Relaxed structures: P21/m HfTe3(001) on P42/mnm SnO2(100)

2 cells of HfTe3(001) on 3 of SnO2(100), with [100] along [01-1]; the film is strained by +2.4% and −3.8% in the plane and +0.3% along its normal. The learned potential PET-MAD placed the film on the substrate, for up to three pairs of terminations. DFT then relaxed up to 6 Å on each side of the interface, with the rest of the substrate held and the rest of the film rigid, and the same atoms of each slab alone.

The interface (8 Hf, 48 O, 24 Sn and 24 Te atoms), relaxed in r2SCAN+rVV10:
104
Lattice="3.2048 4.7519 0 -6.4097 4.7519 0 0 0 51.84" pbc="T T F"
O -0.001 1.725 6.734
O -3.206 6.477 6.734
O -0.001 6.477 6.734
Sn -1.603 2.321 7.769
Sn -4.808 7.073 7.769
Sn -1.603 7.073 7.769
O -3.205 3.425 8.628
O 0 3.425 8.628
O -3.205 8.177 8.628
O -4.809 5.725 9.286
O -1.604 5.725 9.286
O 1.601 5.725 9.286
Sn -0.001 0.005 10.17
Sn -3.206 4.757 10.17
Sn -0.001 4.757 10.17
O -4.809 3.822 11.078
O -1.604 3.822 11.078
O 1.601 3.822 11.078
O 0 1.451 11.63
O -3.205 6.203 11.63
O 0 6.203 11.63
Sn -1.602 2.376 12.542
Sn 1.602 2.376 12.542
Sn -1.602 7.128 12.542
O -3.205 3.299 13.466
O 0 3.3 13.466
O -3.205 8.052 13.466
O -4.807 5.676 13.995
O -1.602 5.676 13.995
O 1.602 5.676 13.995
Sn 0 0 14.918
Sn -3.205 4.752 14.918
Sn 0 4.752 14.918
O -4.807 3.828 15.842
O -1.602 3.828 15.842
O 1.602 3.828 15.842
O 0 1.452 16.371
O -3.205 6.204 16.371
O 0 6.204 16.371
Sn -1.602 2.376 17.294
Sn 1.602 2.376 17.294
Sn -1.602 7.128 17.294
O -3.205 3.299 18.218
O 0 3.3 18.218
O -3.205 8.052 18.218
O -4.807 5.676 18.747
O -1.602 5.676 18.747
O 1.602 5.676 18.747
Sn 0 0 19.67
Sn -3.205 4.752 19.67
Sn 0 4.752 19.67
O -4.809 3.823 20.584
O -1.602 3.825 20.585
O 1.603 3.825 20.586
O 0 1.44 21.141
O -3.206 6.188 21.145
O 0 6.187 21.143
Sn -1.601 2.381 22.039
Sn 1.601 2.382 22.039
Sn -1.604 7.13 22.036
O -3.208 3.353 22.914
O 0.002 3.358 22.926
O -3.206 8.102 22.928
O -4.812 5.809 23.595
O -1.604 5.818 23.604
O 1.605 5.805 23.587
Sn -3.21 4.692 24.421
Sn 0 4.706 24.437
Sn -3.205 9.445 24.433
O -1.611 4.032 25.43
O -4.804 4.061 25.464
O 1.602 4.085 25.476
Te 0.101 6.281 28.06
Te -4.573 6.556 28.096
Te -1.473 4.034 28.503
Te -2.996 8.812 28.454
Hf 0.978 4.052 30.006
Hf -2.228 6.431 29.981
Te -0.625 1.679 31.173
Te -3.83 4.057 31.18
Te -0.62 5.263 32.153
Te -3.834 7.601 32.152
Hf -2.228 2.869 33.344
Hf -5.432 5.245 33.344
Te 0.188 2.798 35.031
Te -3.017 5.174 35.031
Te 1.755 5.292 34.978
Te -1.45 7.668 34.978
Te -2.245 2.776 38.448
Te -5.45 5.152 38.448
Te -0.662 5.261 38.389
Te -3.867 7.637 38.389
Hf 1.737 5.196 40.08
Hf -1.468 7.572 40.08
Te 0.142 2.818 41.266
Te -3.063 5.194 41.266
Te 0.135 6.381 42.252
Te -3.069 8.757 42.252
Hf -1.461 4.008 43.448
Hf -4.665 6.385 43.448
Te -0.684 1.664 45.084
Te -3.889 4.04 45.084
Te 0.955 3.957 45.12
Te -2.25 6.333 45.12

The strained slab of P21/m HfTe3(001) alone (8 Hf and 24 Te atoms), relaxed in r2SCAN+rVV10:
32
Lattice="3.2048 4.7519 0 -6.4097 4.7519 0 0 0 30.24" pbc="T T F"
Te -1.45 4.143 6.678
Te 0.198 6.388 6.719
Te -4.656 6.519 6.68
Te -3.008 8.763 6.717
Hf 0.971 4.069 8.408
Hf -2.234 6.445 8.408
Te -0.627 1.693 9.585
Te -3.832 4.069 9.585
Te -0.633 5.256 10.563
Te -3.838 7.632 10.563
Hf -2.231 2.88 11.751
Hf -5.436 5.256 11.751
Te 0.184 2.809 13.438
Te -3.021 5.185 13.438
Te 1.751 5.303 13.386
Te -1.454 7.679 13.386
Te -0.665 5.272 16.796
Te -3.87 7.648 16.796
Te -2.248 2.787 16.855
Te -5.453 5.163 16.855
Hf 1.734 5.207 18.488
Hf -1.471 7.583 18.488
Te 0.138 2.829 19.674
Te -3.067 5.205 19.674
Te 0.132 6.392 20.659
Te -3.073 8.768 20.659
Hf -1.464 4.019 21.855
Hf -4.669 6.396 21.855
Te -0.687 1.675 23.491
Te 0.952 3.968 23.527
Te -3.892 4.051 23.491
Te -2.253 6.344 23.527
